Relaxed structures from a DFT study of CH2C(N)NH2 adsorbed on Ni/Si-terminated NiSi(111)

They can include metastable forms and reference structures, such as a clean host or a free molecule. Learned potentials proposed many of the starting structures, and made any amorphous part.

A slab (C2H4N2Ni42Si48), relaxed in rev-vdW-DF2 with the first 51 atoms held:
98
Lattice="12.2077 0 0 -3.6401 9.4845 0 0 0 25" pbc="T T F"
Si 10.925 0.632 6
Si 5.643 3.794 6
Si 0.36 6.955 6
Ni 10.224 2.833 6.214
Ni 4.942 5.995 6.214
Ni -0.341 9.156 6.214
Si 5.426 0.475 6.349
Si 0.144 3.637 6.349
Si 7.069 6.798 6.349
Si 1.746 1.488 6.425
Si 8.671 4.65 6.425
Si 3.389 7.811 6.425
Ni 3.874 2.291 6.56
Ni -1.409 5.453 6.56
Ni 5.516 8.614 6.56
Si 8.455 1.331 6.774
Si 3.172 4.492 6.774
Si -2.11 7.654 6.774
Ni 6.365 2.25 7.511
Ni 1.083 5.412 7.511
Ni 8.008 8.573 7.511
Ni -0.119 1.743 7.78
Ni 6.806 4.905 7.78
Ni 1.523 8.066 7.78
Si 9.998 2.662 8.517
Si 4.716 5.824 8.517
Si -0.567 8.985 8.517
Ni 2.372 1.702 8.731
Ni 9.297 4.863 8.731
Ni 4.015 8.025 8.731
Si 6.102 0.357 8.942
Si 4.499 2.505 8.866
Si 0.82 3.518 8.942
Si -0.783 5.667 8.866
Si 7.745 6.68 8.942
Si 6.142 8.828 8.866
Ni 8.229 1.16 9.077
Ni 2.947 4.321 9.077
Ni -2.336 7.483 9.077
Si 0.603 0.2 9.291
Si 7.528 3.361 9.291
Si 2.246 6.522 9.291
Ni 10.721 1.119 10.028
Ni 5.438 4.28 10.028
Ni 0.156 7.441 10.028
Ni 4.236 0.612 10.296
Ni -1.046 3.773 10.296
Ni 5.879 6.934 10.296
Si 2.147 1.531 11.033
Si 9.072 4.692 11.033
Si 3.789 7.854 11.033
Ni 6.717 0.572 11.245
Ni 8.378 6.88 11.16
Ni 1.425 3.733 11.268
Si 8.855 1.349 11.409
Si 3.572 4.519 11.418
Si -1.705 7.686 11.399
Si 5.167 2.384 11.454
Si -0.126 5.546 11.468
Si 6.812 8.686 11.487
Ni 0.373 0.01 11.587
Ni 7.316 3.208 11.634
Ni 2.015 6.332 11.582
Si -0.309 2.224 11.768
Si 6.6 5.404 11.832
Si 1.317 8.548 11.791
Ni -0.795 9.469 12.537
Ni 9.774 3.125 12.554
Ni 4.499 6.304 12.576
Ni -2.027 5.814 12.805
Ni 4.92 8.933 12.829
Ni 3.279 2.63 12.855
Si 8.212 6.797 13.488
Si 6.529 0.234 13.633
Ni 5.706 2.49 13.659
Si 1.214 3.46 13.672
Ni 0.404 5.681 13.704
Ni 7.355 8.911 13.736
Ni -0.489 1.875 13.943
Si 2.547 6.361 13.938
Si 0.949 0.064 13.954
Si 9.52 1.206 14.025
Si 7.875 2.949 14.016
Si 4.206 4.405 14.031
Si -1.094 7.577 14.023
Ni 1.119 8.178 13.982
Ni 6.398 5.12 14.076
Si 4.173 0.906 14.245
Si -1.216 4.141 14.248
Si 5.805 7.318 14.291
N 7.859 4.301 15.133
C 8.798 4.801 15.905
C 10.144 4.175 16.024
H 10.047 3.115 16.309
H 7.706 6.468 16.396
N 8.579 5.965 16.554
H -1.423 4.681 16.759
H 9.314 6.415 17.087

A slab (C2H4N2Ni42Si48), relaxed in rev-vdW-DF2 with the first 51 atoms held:
98
Lattice="12.2077 0 0 -3.6401 9.4845 0 0 0 25" pbc="T T F"
Si 10.925 0.632 6
Si 5.643 3.794 6
Si 0.36 6.955 6
Ni 10.224 2.833 6.214
Ni 4.942 5.995 6.214
Ni -0.341 9.156 6.214
Si 5.426 0.475 6.349
Si 0.144 3.637 6.349
Si 7.069 6.798 6.349
Si 1.746 1.488 6.425
Si 8.671 4.65 6.425
Si 3.389 7.811 6.425
Ni 3.874 2.291 6.56
Ni -1.409 5.453 6.56
Ni 5.516 8.614 6.56
Si 8.455 1.331 6.774
Si 3.172 4.492 6.774
Si -2.11 7.654 6.774
Ni 6.365 2.25 7.511
Ni 1.083 5.412 7.511
Ni 8.008 8.573 7.511
Ni -0.119 1.743 7.78
Ni 6.806 4.905 7.78
Ni 1.523 8.066 7.78
Si 9.998 2.662 8.517
Si 4.716 5.824 8.517
Si -0.567 8.985 8.517
Ni 2.372 1.702 8.731
Ni 9.297 4.863 8.731
Ni 4.015 8.025 8.731
Si 6.102 0.357 8.942
Si 4.499 2.505 8.866
Si 0.82 3.518 8.942
Si -0.783 5.667 8.866
Si 7.745 6.68 8.942
Si 6.142 8.828 8.866
Ni 8.229 1.16 9.077
Ni 2.947 4.321 9.077
Ni -2.336 7.483 9.077
Si 0.603 0.2 9.291
Si 7.528 3.361 9.291
Si 2.246 6.522 9.291
Ni 10.721 1.119 10.028
Ni 5.438 4.28 10.028
Ni 0.156 7.441 10.028
Ni 4.236 0.612 10.296
Ni -1.046 3.773 10.296
Ni 5.879 6.934 10.296
Si 2.147 1.531 11.033
Si 9.072 4.692 11.033
Si 3.789 7.854 11.033
Ni 1.44 3.709 11.221
Ni 8.358 6.878 11.214
Ni 6.723 0.58 11.253
Si 8.866 1.351 11.415
Si 3.571 4.517 11.405
Si -1.72 7.66 11.41
Si 5.172 2.385 11.462
Si -0.119 5.518 11.504
Si 6.815 8.689 11.489
Ni 0.393 0.002 11.59
Ni 7.304 3.171 11.586
Ni 2.016 6.335 11.589
Si 1.364 8.555 11.733
Si -0.337 2.229 11.797
Si 6.613 5.393 11.796
Ni 4.488 6.295 12.547
Ni 9.765 3.145 12.555
Ni -0.806 9.44 12.562
Ni 3.279 2.619 12.812
Ni -2.005 5.783 12.889
Ni 4.933 8.948 12.858
Si 1.254 3.439 13.612
Si 8.184 6.612 13.63
Si 6.529 0.265 13.659
Ni 5.715 2.503 13.697
Ni 7.383 8.865 13.71
Ni 0.445 5.666 13.752
Si 7.849 3.224 13.945
Ni 1.201 8.143 13.885
Si 0.929 0.192 13.99
Si 9.479 1.249 14.039
Ni -0.535 1.908 14.007
Si 4.221 4.373 14.01
Ni 6.413 5.024 13.98
Si 2.589 6.315 13.955
Si -0.983 7.505 13.96
Si 4.151 0.934 14.225
Si 5.85 7.244 14.232
Si -1.117 4.096 14.283
N -1.841 8.637 15.239
H 2.498 1.725 15.9
C 3.269 0.948 16.026
C -0.949 9.092 16.136
H 3.961 1.215 16.834
H -0.644 7.231 16.926
N -0.424 8.221 17.018
H 0.413 8.468 17.536

A slab (C2H4N2Ni42Si48), relaxed in rev-vdW-DF2 with the first 51 atoms held:
98
Lattice="12.2077 0 0 -3.6401 9.4845 0 0 0 25" pbc="T T F"
Si 10.925 0.632 6
Si 5.643 3.794 6
Si 0.36 6.955 6
Ni 10.224 2.833 6.214
Ni 4.942 5.995 6.214
Ni -0.341 9.156 6.214
Si 5.426 0.475 6.349
Si 0.144 3.637 6.349
Si 7.069 6.798 6.349
Si 1.746 1.488 6.425
Si 8.671 4.65 6.425
Si 3.389 7.811 6.425
Ni 3.874 2.291 6.56
Ni -1.409 5.453 6.56
Ni 5.516 8.614 6.56
Si 8.455 1.331 6.774
Si 3.172 4.492 6.774
Si -2.11 7.654 6.774
Ni 6.365 2.25 7.511
Ni 1.083 5.412 7.511
Ni 8.008 8.573 7.511
Ni -0.119 1.743 7.78
Ni 6.806 4.905 7.78
Ni 1.523 8.066 7.78
Si 9.998 2.662 8.517
Si 4.716 5.824 8.517
Si -0.567 8.985 8.517
Ni 2.372 1.702 8.731
Ni 9.297 4.863 8.731
Ni 4.015 8.025 8.731
Si 6.102 0.357 8.942
Si 4.499 2.505 8.866
Si 0.82 3.518 8.942
Si -0.783 5.667 8.866
Si 7.745 6.68 8.942
Si 6.142 8.828 8.866
Ni 8.229 1.16 9.077
Ni 2.947 4.321 9.077
Ni -2.336 7.483 9.077
Si 0.603 0.2 9.291
Si 7.528 3.361 9.291
Si 2.246 6.522 9.291
Ni 10.721 1.119 10.028
Ni 5.438 4.28 10.028
Ni 0.156 7.441 10.028
Ni 4.236 0.612 10.296
Ni -1.046 3.773 10.296
Ni 5.879 6.934 10.296
Si 2.147 1.531 11.033
Si 9.072 4.692 11.033
Si 3.789 7.854 11.033
Ni 1.443 3.722 11.238
Ni 6.687 0.564 11.257
Ni 8.345 6.887 11.27
Si 8.848 1.346 11.386
Si 3.579 4.487 11.414
Si -0.109 5.533 11.45
Si -1.709 7.649 11.409
Si 6.813 8.717 11.44
Si 5.181 2.385 11.453
Ni 7.317 3.158 11.563
Ni 2.033 6.34 11.626
Ni -3.254 9.48 11.575
Si -0.303 2.22 11.782
Si 6.612 5.369 11.772
Si 1.337 8.531 11.816
Ni 9.787 3.127 12.537
Ni 4.468 6.269 12.544
Ni -0.783 9.43 12.542
Ni 3.324 2.59 12.844
Ni -1.987 5.747 12.832
Ni 4.906 8.956 12.759
Si 1.266 3.358 13.628
Ni 5.795 2.597 13.704
Ni 0.408 5.588 13.666
Si 8.206 6.589 13.669
Ni 7.386 8.816 13.674
Si 0.957 0.028 13.922
Si 9.58 1.21 13.948
Si 7.934 3.39 13.89
Si 4.429 0.858 13.974
Ni -0.472 1.821 13.98
Ni 6.417 5.08 13.976
Si 2.557 6.037 14.002
Ni 1.021 8.122 14.022
Si 4.259 4.346 14.07
Si 5.788 7.295 14.101
Si -1.127 7.506 14.055
Si 7.185 0.843 14.173
Si -1.109 4.022 14.279
N 2.561 7.48 15.038
C 3.473 8.096 15.71
N 4.742 7.42 15.915
C 7.056 0.044 15.998
H 4.606 6.416 16.116
H 6.069 0.327 16.389
H 7.861 0.413 16.648
H 5.316 7.851 16.648
